Relaxed structures from a DFT study of these cases:
- solid Pb(Me)4; molecular crystal, 8 formula units per primitive cell
- gaseous Pb(Me)4; 8 formula units per primitive cell

They can include metastable forms, forms that only their symmetry keeps from distorting, and reference structures, such as a clean host or a free molecule. Many lattices were held, and may come from another functional.

The crystal (PbC4H12), relaxed in rev-vdW-DF2 with the lattice free:
{"group": "P2_13", "cell": {"a": 11.134}, "sites": [["C", "4a", 0.2433, 0.2433, 0.2433], ["C", "4a", 0.2436, 0.2564, 0.7436], ["C", "12b", 0.0016, 0.4834, 0.7434], ["C", "12b", 0.0053, 0.012, 0.2436], ["H", "12b", 0.0048, 0.6953, 0.579], ["H", "12b", 0.0127, 0.5614, 0.173], ["H", "12b", 0.0161, 0.8115, 0.0735], ["H", "12b", 0.0316, 0.9249, 0.6846], ["H", "12b", 0.0511, 0.9271, 0.264], ["H", "12b", 0.0517, 0.5593, 0.7816], ["H", "12b", 0.1625, 0.7311, 0.2163], ["H", "12b", 0.1809, 0.7243, 0.6892], ["Pb", "4a", 0.126, 0.126, 0.126], ["Pb", "4a", 0.1262, 0.3738, 0.6262]]}

A free molecule (4 C, 12 H and 1 Pb atoms), relaxed in rev-vdW-DF2:
17
pbc="F F F"
H -0.704 1.817 -2.031
H -2.081 1.677 -0.885
H -1.807 0.401 -2.121
H -1.742 -2.148 0.525
H -0.608 -1.979 1.907
H -2.016 -0.873 1.76
H 2.176 -0.445 -1.73
H 2.207 -1.692 -0.437
H 1.073 -1.861 -1.82
H 1.616 2.163 0.797
H 1.647 0.916 2.091
H 0.239 2.022 1.943
C -1.322 1.121 -1.45
C -1.257 -1.439 1.207
C 1.57 -1.151 -1.147
C 1.008 1.469 1.391
Pb 0 0 0
